Relaxed crystal structures

Fe2MnGa (Cmcm), relaxed in r2SCAN:
{"group": "Cmcm", "cell": {"a": 5.077, "b": 9.351, "c": 12.795}, "sites": [["Ga", "4c", 0, -0.0224, 0.25], ["Ga", "8f", 0, 0.3217, 0.0842], ["Mn", "4c", 0, 0.4709, 0.25], ["Mn", "8f", 0, 0.8245, 0.0847], ["Fe", "8g", 0.2414, 0.7161, 0.25], ["Fe", "16h", 0.2514, 0.0732, 0.0821]]}
